Relaxed structures: R-3m RbDyS2(10-14) on P63/mmc MoSe2(0001)

3 cells of RbDyS2(10-14) on 11 of MoSe2(0001), with [20-2-1] along [5-4-10]; the film is strained by +0.8% and −4.3% in the plane and +0.9% along its normal. The learned potential PET-MAD placed the film on the substrate, for up to three pairs of terminations. DFT then relaxed up to 6 Å on each side of the interface, with the rest of the substrate held and the rest of the film rigid, and the same atoms of each slab alone.

The interface (21 Dy, 44 Mo, 21 Rb, 42 S and 88 Se atoms), relaxed in r2SCAN+rVV10:
216
Lattice="-1.655 8.5995 0 -11.5849 -2.8665 0 0 0 60.48" pbc="T T F"
Se -9.925 -1.911 7.779
Se -11.58 0.955 7.779
Se -8.27 0.955 7.779
Se -4.96 0.955 7.779
Se -1.65 0.955 7.779
Se -9.925 3.822 7.779
Se -6.615 3.822 7.779
Se -3.305 3.822 7.779
Se -8.27 6.688 7.779
Se -4.96 6.688 7.779
Se -1.65 6.688 7.779
Mo -11.582 -0.956 9.434
Mo -8.272 -0.956 9.434
Mo -4.962 -0.956 9.434
Mo -9.927 1.91 9.434
Mo -6.617 1.91 9.434
Mo -3.307 1.91 9.434
Mo -11.582 4.777 9.434
Mo -8.272 4.777 9.434
Mo -4.962 4.777 9.434
Mo -1.652 4.777 9.434
Mo -3.307 7.643 9.434
Se -9.928 -1.912 11.082
Se -11.582 0.954 11.082
Se -8.273 0.954 11.082
Se -4.963 0.954 11.082
Se -1.653 0.954 11.082
Se -9.928 3.821 11.082
Se -6.617 3.821 11.082
Se -3.308 3.821 11.082
Se -8.273 6.687 11.082
Se -4.963 6.687 11.082
Se -1.653 6.687 11.082
Se -11.585 -0.955 14.367
Se -8.275 -0.956 14.367
Se -4.965 -0.955 14.367
Se -9.93 1.911 14.367
Se -6.62 1.911 14.367
Se -3.31 1.911 14.367
Se -11.585 4.777 14.367
Se -8.275 4.778 14.367
Se -4.965 4.777 14.367
Se -1.655 4.777 14.367
Se -3.31 7.644 14.367
Mo -9.93 -1.911 16.026
Mo -11.585 0.956 16.026
Mo -8.275 0.956 16.026
Mo -4.965 0.956 16.026
Mo -1.655 0.956 16.026
Mo -9.93 3.822 16.026
Mo -6.62 3.822 16.026
Mo -3.31 3.822 16.026
Mo -8.275 6.689 16.026
Mo -4.965 6.689 16.026
Mo -1.655 6.689 16.026
Se -11.585 -0.955 17.686
Se -8.275 -0.956 17.686
Se -4.965 -0.955 17.686
Se -9.93 1.911 17.686
Se -6.62 1.911 17.686
Se -3.31 1.911 17.686
Se -11.585 4.777 17.686
Se -8.275 4.778 17.686
Se -4.965 4.777 17.686
Se -1.655 4.777 17.686
Se -3.31 7.644 17.686
Se -9.93 -1.911 20.93
Se -11.585 0.956 20.93
Se -8.275 0.956 20.93
Se -4.965 0.956 20.93
Se -1.655 0.956 20.93
Se -9.93 3.822 20.93
Se -6.62 3.822 20.93
Se -3.31 3.822 20.93
Se -8.275 6.689 20.93
Se -4.965 6.689 20.93
Se -1.655 6.689 20.93
Mo -11.585 -0.955 22.59
Mo -8.275 -0.956 22.59
Mo -4.965 -0.955 22.59
Mo -9.93 1.911 22.59
Mo -6.62 1.911 22.59
Mo -3.31 1.911 22.59
Mo -11.585 4.777 22.59
Mo -8.275 4.778 22.59
Mo -4.965 4.777 22.59
Mo -1.655 4.777 22.59
Mo -3.31 7.644 22.59
Se -9.93 -1.911 24.249
Se -11.585 0.956 24.249
Se -8.275 0.956 24.249
Se -4.965 0.956 24.249
Se -1.655 0.956 24.249
Se -9.93 3.822 24.249
Se -6.62 3.822 24.249
Se -3.31 3.822 24.249
Se -8.275 6.689 24.249
Se -4.965 6.689 24.249
Se -1.655 6.689 24.249
Se -11.596 -0.957 27.513
Se -8.277 -0.959 27.496
Se -4.959 -0.949 27.516
Se -9.939 1.91 27.492
Se -6.615 1.916 27.509
Se -3.31 1.917 27.532
Se -11.591 4.779 27.496
Se -8.27 4.787 27.497
Se -4.965 4.79 27.523
Se -1.671 4.778 27.514
Se -3.313 7.651 27.522
Mo -8.284 0.954 29.145
Mo -9.928 3.826 29.141
Mo -9.93 -1.914 29.158
Mo -11.593 0.962 29.159
Mo -4.97 0.954 29.175
Mo -1.653 0.955 29.186
Mo -6.629 3.833 29.164
Mo -3.321 3.833 29.185
Mo -8.278 6.693 29.162
Mo -4.967 6.698 29.183
Mo -1.651 6.689 29.165
Se -8.279 -0.954 30.807
Se -4.978 -0.958 30.836
Se -11.566 -0.946 30.818
Se -9.933 1.921 30.8
Se -6.644 1.916 30.806
Se -3.319 1.916 30.835
Se -11.567 4.775 30.812
Se -8.288 4.785 30.817
Se -4.987 4.789 30.842
Se -1.656 4.783 30.834
Se -3.295 7.638 30.837
S -6.895 -1.705 34.04
Rb -9.25 0.411 33.978
Rb -5.371 1.364 33.999
Rb -1.534 2.329 33.981
S -10.773 -2.644 34.063
S -3.051 -0.75 34.058
S -11.616 2.429 34.496
S -7.757 3.37 34.498
S -3.882 4.331 34.514
Dy -10.098 4.737 34.463
Dy -6.23 5.676 34.462
Dy -2.376 6.647 34.471
S -10.097 4.694 37.1
S -6.238 5.646 37.1
S -2.374 6.606 37.106
Rb -6.928 -0.899 37.24
Rb -3.067 0.056 37.25
Rb -10.79 -1.854 37.253
Dy -11.619 2.372 37.251
Dy -7.758 3.326 37.25
Dy -3.896 4.284 37.257
S -9.29 1.074 37.487
S -5.428 2.03 37.489
S -1.565 2.987 37.488
S -11.644 2.476 40.02
S -7.782 3.432 40.02
S -3.92 4.387 40.02
Dy -9.319 1.145 40.263
Dy -5.458 2.101 40.263
Dy -1.596 3.056 40.263
Rb -10.145 5.446 40.264
Rb -6.283 6.401 40.264
Rb -2.421 7.357 40.264
S -10.855 -1.141 40.507
S -6.994 -0.185 40.507
S -3.132 0.77 40.507
S -9.374 1.191 43.031
S -5.512 2.147 43.031
S -1.65 3.102 43.031
Dy -10.911 -1.095 43.275
Dy -7.049 -0.14 43.275
Dy -3.188 0.816 43.275
Rb -11.736 3.205 43.275
Rb -7.875 4.161 43.275
Rb -4.013 5.116 43.275
S -10.24 6.174 43.518
S -6.378 7.129 43.518
S -2.517 8.085 43.518
S -10.965 -1.049 46.042
S -7.104 -0.094 46.042
S -3.242 0.862 46.042
Rb -9.466 1.92 46.286
Rb -5.605 2.876 46.286
Rb -1.743 3.831 46.286
Dy -10.296 6.219 46.286
Dy -6.434 7.175 46.286
Dy -2.572 8.13 46.286
S -11.832 3.933 46.53
S -7.97 4.889 46.53
S -4.108 5.844 46.53
S -10.318 6.277 49.077
S -6.457 7.232 49.077
S -2.595 8.188 49.077
Rb -11.022 -0.358 49.334
Rb -7.161 0.598 49.334
Rb -3.299 1.553 49.334
Dy -11.854 4.021 49.308
Dy -7.992 4.977 49.308
Dy -4.131 5.932 49.308
S -9.514 2.646 49.434
S -5.653 3.602 49.434
S -1.791 4.557 49.434
Dy -9.515 2.58 52.08
Dy -5.653 3.536 52.08
S -11.853 3.957 52.079
Dy -1.792 4.491 52.08
S -7.991 4.912 52.079
S -4.13 5.868 52.079
Rb -8.689 -1.66 52.648
Rb -4.827 -0.704 52.648
Rb -0.966 0.251 52.648
S -11.062 0.429 52.552
S -7.2 1.385 52.552
S -3.339 2.34 52.552

The strained slab of R-3m RbDyS2(10-14) alone (21 Dy, 21 Rb and 42 S atoms), relaxed in r2SCAN+rVV10:
84
Lattice="-1.655 8.5995 0 -11.5849 -2.8665 0 0 0 32" pbc="T T F"
Rb -9.266 0.425 6.646
Rb -5.406 1.378 6.649
Rb -1.543 2.334 6.635
S -10.768 -2.633 6.744
S -6.907 -1.678 6.745
S -3.045 -0.723 6.741
S -11.625 2.447 7.216
S -7.764 3.403 7.217
S -3.902 4.357 7.217
Dy -10.105 4.773 7.221
Dy -6.243 5.728 7.221
Dy -2.381 6.683 7.221
S -10.106 4.711 9.845
S -6.244 5.667 9.845
S -2.382 6.622 9.845
Rb -10.798 -1.831 9.957
Rb -6.94 -0.88 9.959
Rb -3.075 0.079 9.956
Dy -11.626 2.382 9.98
Dy -7.764 3.338 9.98
Dy -3.902 4.293 9.98
S -9.297 1.091 10.205
S -5.436 2.045 10.206
S -1.573 3.001 10.206
S -11.648 2.479 12.748
S -7.786 3.434 12.748
S -3.924 4.39 12.748
Dy -9.323 1.148 12.992
Dy -5.462 2.103 12.992
Dy -1.6 3.059 12.992
Rb -10.149 5.449 12.992
Rb -6.287 6.404 12.992
Rb -2.425 7.359 12.992
S -10.859 -1.138 13.236
S -6.997 -0.183 13.236
S -3.136 0.773 13.236
S -9.377 1.194 15.759
S -5.516 2.149 15.759
S -1.654 3.105 15.759
Dy -10.915 -1.093 16.003
Dy -7.053 -0.137 16.003
Dy -3.192 0.818 16.003
Rb -11.74 3.208 16.003
Rb -7.879 4.163 16.003
Rb -4.017 5.119 16.003
S -10.244 6.176 16.247
S -6.382 7.132 16.247
S -2.521 8.087 16.247
S -10.969 -1.047 18.771
S -7.107 -0.091 18.771
S -3.246 0.864 18.771
Rb -9.47 1.923 19.015
Rb -5.609 2.878 19.015
Rb -1.747 3.834 19.015
Dy -10.3 6.222 19.014
Dy -6.438 7.177 19.014
Dy -2.576 8.133 19.014
S -11.836 3.936 19.258
S -7.974 4.891 19.258
S -4.112 5.847 19.258
S -10.322 6.279 21.805
S -6.461 7.235 21.805
S -2.599 8.19 21.805
Dy -11.858 4.024 22.037
Dy -7.996 4.979 22.037
Dy -4.135 5.935 22.037
Rb -11.026 -0.355 22.063
Rb -7.165 0.6 22.063
Rb -3.303 1.556 22.063
S -9.518 2.649 22.162
S -5.657 3.605 22.162
S -1.795 4.56 22.162
Dy -9.519 2.583 24.809
Dy -5.657 3.538 24.809
S -11.857 3.96 24.808
Dy -1.796 4.494 24.809
S -7.995 4.915 24.808
S -4.134 5.871 24.808
S -11.066 0.432 25.281
S -7.204 1.387 25.281
S -3.343 2.343 25.281
Rb -8.693 -1.657 25.376
Rb -4.831 -0.702 25.376
Rb -0.97 0.254 25.376
